Relaxed structures: Fm-3m Pt(111) on Pm-3n Mo3Ga(110)

10 cells of Pt(111) on 2 of Mo3Ga(110), with [1-21] along [001]; the film is strained by +2.4% and +0.3% in the plane and −1.7% along its normal. The learned potential PET-MAD placed the film on the substrate, for up to three pairs of terminations. DFT then relaxed up to 6 Å on each side of the interface, with the rest of the substrate held and the rest of the film rigid, and the same atoms of each slab alone.

The interface (Ga16Mo48Pt60), relaxed in r2SCAN+rVV10:
124
Lattice="4.9352 0 0 0 13.9587 0 0 0 40.32" pbc="T T F"
Ga 2.467 3.519 7.176
Ga 0.009 6.951 7.173
Ga 2.467 10.498 7.176
Ga 0.009 13.93 7.173
Mo 4.933 4.271 7.964
Mo 2.474 6.199 7.969
Mo 4.933 11.25 7.964
Mo 2.474 13.178 7.969
Mo 1.235 1.746 8.869
Mo 3.706 1.745 8.868
Mo 1.235 8.725 8.869
Mo 3.706 8.725 8.868
Mo 2.47 4.431 9.677
Mo 0.003 6.039 9.673
Mo 2.47 11.41 9.677
Mo 0.003 13.018 9.673
Ga 2.471 0.002 10.565
Ga 0.003 3.489 10.565
Ga 2.471 6.981 10.565
Ga 0.003 10.469 10.565
Mo 0.001 0.881 11.414
Mo 2.47 2.61 11.416
Mo 0.001 7.86 11.414
Mo 2.47 9.589 11.416
Mo 1.234 5.234 12.286
Mo 3.701 5.234 12.286
Mo 1.234 12.214 12.286
Mo 3.701 12.214 12.286
Mo 2.468 0.872 13.158
Mo 0 2.617 13.158
Mo 2.468 7.852 13.158
Mo 0 9.597 13.158
Ga 0 0 14.03
Ga 2.468 3.49 14.03
Ga 0 6.979 14.03
Ga 2.468 10.469 14.03
Mo 0.015 4.363 14.909
Mo 2.482 6.106 14.909
Mo 4.928 11.343 14.893
Mo 2.461 13.084 14.893
Mo 1.239 1.752 15.777
Mo 3.71 1.751 15.776
Mo 1.242 8.718 15.776
Mo 3.707 8.718 15.777
Mo 2.442 11.334 16.634
Mo 4.909 13.093 16.634
Mo 2.506 4.358 16.654
Mo 0.04 6.11 16.653
Ga 0.044 3.497 17.541
Ga 2.513 6.971 17.541
Ga 4.911 10.482 17.491
Ga 2.441 13.946 17.489
Mo 4.916 0.885 18.372
Mo 2.511 2.601 18.378
Mo 0.045 7.867 18.377
Mo 2.45 9.583 18.372
Mo 1.131 12.234 19.238
Mo 3.598 12.194 19.232
Mo 1.373 5.205 19.271
Mo 3.84 5.263 19.277
Mo 2.347 0.744 20.075
Mo 4.817 9.719 20.075
Mo 0.175 2.669 20.171
Mo 2.643 7.799 20.168
Pt 4.739 0.041 20.964
Pt 2.694 3.443 20.965
Pt 0.229 7.025 20.963
Pt 2.273 10.427 20.962
Pt 0.156 4.511 21.941
Pt 2.624 5.959 21.942
Pt 4.716 11.495 21.948
Pt 2.248 12.931 21.954
Pt 1.477 1.598 22.328
Pt 3.943 8.867 22.328
Pt 3.384 1.751 24.238
Pt 3.428 4.499 24.178
Pt 0.961 5.964 24.179
Pt 0.918 8.712 24.237
Pt 1.063 11.49 24.246
Pt 3.535 12.931 24.247
Pt 0.897 3.221 24.284
Pt 3.365 7.243 24.286
Pt 0.944 0.271 24.395
Pt 3.408 10.193 24.393
Pt 2.608 0.348 26.539
Pt 0.106 1.757 26.524
Pt 2.568 3.151 26.506
Pt 0.085 4.55 26.518
Pt 2.553 5.912 26.518
Pt 0.101 7.312 26.506
Pt 2.573 8.706 26.524
Pt 0.14 10.115 26.538
Pt 2.575 11.532 26.548
Pt 0.109 12.89 26.548
Pt 4.217 0.346 28.734
Pt 1.75 1.742 28.734
Pt 4.217 3.138 28.734
Pt 1.75 4.534 28.734
Pt 4.217 5.929 28.734
Pt 1.75 7.325 28.734
Pt 4.217 8.721 28.734
Pt 1.75 10.117 28.734
Pt 4.217 11.513 28.734
Pt 1.75 12.909 28.734
Pt 0.919 0.347 30.943
Pt 3.387 1.743 30.943
Pt 0.919 3.139 30.943
Pt 3.387 4.535 30.943
Pt 0.919 5.93 30.943
Pt 3.387 7.326 30.943
Pt 0.919 8.722 30.943
Pt 3.387 10.118 30.943
Pt 0.919 11.514 30.943
Pt 3.387 12.91 30.943
Pt 2.556 0.35 33.192
Pt 0.089 1.746 33.192
Pt 2.556 3.142 33.192
Pt 0.089 4.538 33.192
Pt 2.556 5.933 33.192
Pt 0.089 7.329 33.192
Pt 2.556 8.725 33.192
Pt 0.089 10.121 33.192
Pt 2.556 11.517 33.192
Pt 0.089 12.913 33.192

The strained slab of Fm-3m Pt(111) alone (Pt60), relaxed in r2SCAN+rVV10:
60
Lattice="4.9352 0 0 0 13.9587 0 0 0 25.6" pbc="T T F"
Pt 4.29 0.353 7.274
Pt 1.822 1.749 7.273
Pt 4.29 3.145 7.274
Pt 1.822 4.541 7.274
Pt 4.29 5.937 7.274
Pt 1.822 7.332 7.273
Pt 4.289 8.728 7.274
Pt 1.823 10.123 7.274
Pt 4.29 11.519 7.274
Pt 1.822 12.916 7.274
Pt 0.98 0.347 9.512
Pt 3.447 1.743 9.512
Pt 0.979 3.139 9.512
Pt 3.447 4.535 9.512
Pt 0.979 5.93 9.512
Pt 3.446 7.326 9.512
Pt 0.979 8.722 9.512
Pt 3.447 10.118 9.512
Pt 0.98 11.514 9.512
Pt 3.448 12.91 9.512
Pt 2.615 0.343 11.711
Pt 0.147 1.739 11.711
Pt 2.615 3.135 11.711
Pt 0.147 4.531 11.711
Pt 2.615 5.926 11.711
Pt 0.147 7.322 11.711
Pt 2.614 8.718 11.711
Pt 0.147 10.114 11.711
Pt 2.615 11.511 11.711
Pt 0.147 12.906 11.711
Pt 4.248 0.342 13.905
Pt 1.78 1.738 13.905
Pt 4.248 3.133 13.905
Pt 1.78 4.529 13.905
Pt 4.248 5.925 13.905
Pt 1.78 7.321 13.905
Pt 4.248 8.717 13.905
Pt 1.78 10.113 13.905
Pt 4.248 11.509 13.905
Pt 1.78 12.905 13.905
Pt 0.95 0.343 16.114
Pt 3.417 1.738 16.114
Pt 0.95 3.134 16.114
Pt 3.417 4.53 16.114
Pt 0.95 5.926 16.114
Pt 3.417 7.322 16.114
Pt 0.95 8.718 16.114
Pt 3.417 10.114 16.114
Pt 0.95 11.509 16.114
Pt 3.417 12.905 16.114
Pt 2.587 0.345 18.364
Pt 0.119 1.741 18.364
Pt 2.587 3.137 18.364
Pt 0.119 4.533 18.364
Pt 2.587 5.929 18.364
Pt 0.119 7.325 18.364
Pt 2.587 8.721 18.364
Pt 0.119 10.117 18.364
Pt 2.587 11.513 18.364
Pt 0.119 12.908 18.364

The interface (Ga16Mo48Pt60), relaxed in r2SCAN+rVV10:
124
Lattice="4.9352 0 0 0 13.9587 0 0 0 40.32" pbc="T T F"
Ga 0.004 6.944 7.017
Ga 0.004 13.924 7.017
Mo 0.009 4.324 7.914
Mo 2.47 6.276 7.886
Mo 0.009 11.304 7.914
Mo 2.47 13.255 7.886
Mo 1.218 1.7 8.792
Mo 3.719 1.7 8.787
Mo 1.218 8.679 8.792
Mo 3.719 8.68 8.787
Mo 2.466 4.39 9.411
Mo 2.466 11.369 9.411
Mo 0 6.036 9.551
Mo 0 13.015 9.551
Ga 0 3.481 10.451
Ga 2.469 6.954 10.471
Ga 0 10.46 10.451
Ga 2.469 13.933 10.471
Mo 0.001 0.882 11.309
Mo 2.468 2.626 11.276
Mo 0.001 7.862 11.309
Mo 2.468 9.605 11.276
Mo 1.235 5.224 12.172
Mo 3.698 5.224 12.173
Mo 1.235 12.203 12.172
Mo 3.698 12.204 12.173
Mo 2.468 0.872 13.033
Mo 0 2.617 13.033
Mo 2.468 7.852 13.033
Mo 0 9.597 13.033
Ga 0 0 13.905
Ga 2.468 3.49 13.905
Ga 0 6.979 13.905
Ga 2.468 10.469 13.905
Mo 0 4.362 14.777
Mo 2.468 6.107 14.777
Mo 0 11.342 14.777
Mo 2.468 13.086 14.777
Mo 1.23 1.753 15.645
Mo 3.704 1.752 15.647
Mo 1.237 8.73 15.653
Mo 3.708 8.73 15.652
Mo 2.476 4.361 16.529
Mo 0.014 6.109 16.521
Mo 2.466 11.347 16.524
Mo 4.927 13.088 16.516
Ga 2.456 0.012 17.365
Ga 0.008 3.505 17.39
Ga 2.487 6.984 17.38
Ga 0.001 10.492 17.39
Mo 4.924 0.897 18.219
Mo 0.021 7.896 18.206
Mo 2.474 2.62 18.312
Mo 2.476 9.597 18.303
Mo 1.296 5.217 19.112
Mo 3.722 5.242 19.135
Mo 1.232 12.23 19.108
Mo 3.654 12.223 19.102
Mo 2.386 0.817 19.972
Mo 4.888 2.685 19.968
Mo 2.556 7.82 19.998
Mo 0.052 9.713 19.992
Pt 0.144 7.052 20.724
Pt 4.807 0.058 20.771
Ga 2.61 10.474 20.944
Ga 2.336 3.486 21.003
Pt 0.062 4.614 21.695
Pt 2.433 12.788 21.714
Pt 2.515 5.842 21.758
Pt 4.873 11.558 21.817
Pt 1.142 9.117 22.329
Pt 1.467 1.344 22.386
Pt 3.912 2.236 22.386
Pt 3.601 8.397 22.375
Pt 2.841 3.889 24.306
Pt 0.324 5.241 24.286
Pt 2.75 6.638 24.319
Pt 2.846 12.265 24.312
Pt 0.417 13.602 24.268
Pt 0.33 10.853 24.372
Pt 2.945 0.999 24.518
Pt 0.447 2.534 24.538
Pt 0.303 7.968 24.502
Pt 2.786 9.544 24.529
Pt 1.968 5.252 26.596
Pt 4.46 12.249 26.607
Pt 4.51 1.043 26.682
Pt 2.043 2.482 26.681
Pt 4.453 3.875 26.675
Pt 4.421 6.622 26.652
Pt 1.982 8.022 26.671
Pt 4.465 9.462 26.688
Pt 1.979 10.873 26.675
Pt 1.993 13.626 26.668
Pt 1.17 1.071 28.873
Pt 3.638 2.467 28.873
Pt 1.17 3.863 28.873
Pt 3.638 5.258 28.873
Pt 1.17 6.654 28.873
Pt 3.638 8.05 28.873
Pt 1.17 9.446 28.873
Pt 3.638 10.842 28.873
Pt 1.17 12.238 28.873
Pt 3.638 13.634 28.873
Pt 2.807 1.072 31.082
Pt 0.34 2.467 31.082
Pt 2.807 3.863 31.082
Pt 0.34 5.259 31.082
Pt 2.807 6.655 31.082
Pt 0.34 8.051 31.082
Pt 2.807 9.447 31.082
Pt 0.34 10.843 31.082
Pt 2.807 12.239 31.082
Pt 0.34 13.634 31.082
Pt 4.444 1.075 33.332
Pt 1.977 2.47 33.332
Pt 4.444 3.866 33.332
Pt 1.977 5.262 33.332
Pt 4.444 6.658 33.332
Pt 1.977 8.054 33.332
Pt 4.444 9.45 33.332
Pt 1.977 10.846 33.332
Pt 4.444 12.242 33.332
Pt 1.977 13.637 33.332

The interface (Ga16Mo48Pt60), relaxed in r2SCAN+rVV10:
124
Lattice="4.9352 0 0 0 13.9587 0 0 0 40.32" pbc="T T F"
Mo 0.242 4.204 7.348
Mo 0.242 11.184 7.348
Mo 2.696 6.259 7.351
Mo 2.696 13.238 7.351
Mo 1.195 1.71 8.225
Mo 3.667 1.786 8.224
Mo 1.195 8.689 8.225
Mo 3.667 8.765 8.224
Mo 2.458 4.4 8.812
Mo 4.923 6.07 8.809
Mo 2.458 11.379 8.812
Mo 4.923 13.05 8.809
Ga 4.932 3.509 9.873
Ga 2.463 6.964 9.871
Ga 4.932 10.488 9.873
Ga 2.463 13.943 9.871
Mo 0 0.866 10.697
Mo 2.469 2.624 10.697
Mo 0 7.845 10.697
Mo 2.469 9.604 10.697
Mo 1.236 5.236 11.567
Mo 3.702 5.235 11.568
Mo 1.236 12.215 11.567
Mo 3.702 12.214 11.568
Mo 2.468 0.872 12.428
Mo 0 2.617 12.428
Mo 2.468 7.852 12.428
Mo 0 9.597 12.428
Ga 0 0 13.3
Ga 2.468 3.49 13.3
Ga 0 6.979 13.3
Ga 2.468 10.469 13.3
Mo 0 4.362 14.173
Mo 2.468 6.107 14.173
Mo 0 11.342 14.173
Mo 2.468 13.086 14.173
Mo 1.235 1.741 15.045
Mo 3.702 1.743 15.036
Mo 1.234 8.725 15.035
Mo 3.703 8.727 15.045
Mo 2.48 4.365 15.921
Mo 0.012 6.103 15.921
Mo 2.462 11.345 15.924
Mo 4.929 13.082 15.924
Ga 2.466 0.013 16.771
Ga 0.012 3.468 16.77
Ga 2.48 6.999 16.77
Ga 0 10.454 16.771
Mo 0.005 0.926 17.681
Mo 2.471 2.558 17.664
Mo 0.004 7.908 17.664
Mo 2.474 9.54 17.68
Mo 1.285 5.236 18.434
Mo 3.753 5.23 18.435
Mo 1.183 12.222 18.444
Mo 3.651 12.202 18.442
Mo 4.87 9.722 19.45
Mo 2.4 0.742 19.451
Mo 0.062 2.738 19.456
Mo 2.531 7.725 19.455
Ga 2.531 3.5 20.064
Ga 0.065 6.965 20.065
Ga 2.367 10.467 20.115
Ga 4.833 13.954 20.115
Pt 4.155 4.715 21.44
Pt 1.687 5.737 21.433
Pt 0.661 11.778 21.366
Pt 3.129 12.635 21.365
Pt 3.732 1.792 21.744
Pt 1.265 8.663 21.744
Pt 1.322 0.468 21.98
Pt 1.224 3.111 22.012
Pt 3.689 7.338 22.013
Pt 3.79 9.982 21.977
Pt 0.375 4.591 24.035
Pt 2.842 5.853 24.034
Pt 2.878 11.559 23.967
Pt 0.411 12.845 23.967
Pt 2.985 0.312 24.068
Pt 2.953 3.111 24.09
Pt 0.485 7.333 24.088
Pt 0.516 10.133 24.069
Pt 0.449 1.713 24.17
Pt 2.916 8.733 24.17
Pt 4.552 0.307 26.318
Pt 2.098 1.718 26.335
Pt 4.546 3.134 26.328
Pt 2.055 4.519 26.295
Pt 4.522 5.923 26.295
Pt 2.078 7.308 26.327
Pt 4.565 8.724 26.335
Pt 2.085 10.135 26.318
Pt 4.534 11.51 26.28
Pt 2.067 12.891 26.28
Pt 1.244 0.336 28.52
Pt 3.711 1.732 28.52
Pt 1.244 3.128 28.52
Pt 3.711 4.523 28.52
Pt 1.244 5.919 28.52
Pt 3.711 7.315 28.52
Pt 1.244 8.711 28.52
Pt 3.711 10.107 28.52
Pt 1.244 11.503 28.52
Pt 3.711 12.899 28.52
Pt 2.881 0.337 30.729
Pt 0.413 1.733 30.729
Pt 2.881 3.128 30.729
Pt 0.413 4.524 30.729
Pt 2.881 5.92 30.729
Pt 0.413 7.316 30.729
Pt 2.881 8.712 30.729
Pt 0.413 10.108 30.729
Pt 2.881 11.504 30.729
Pt 0.413 12.899 30.729
Pt 4.518 0.34 32.979
Pt 2.051 1.736 32.979
Pt 4.518 3.131 32.979
Pt 2.051 4.527 32.979
Pt 4.518 5.923 32.979
Pt 2.051 7.319 32.979
Pt 4.518 8.715 32.979
Pt 2.051 10.111 32.979
Pt 4.518 11.507 32.979
Pt 2.051 12.902 32.979
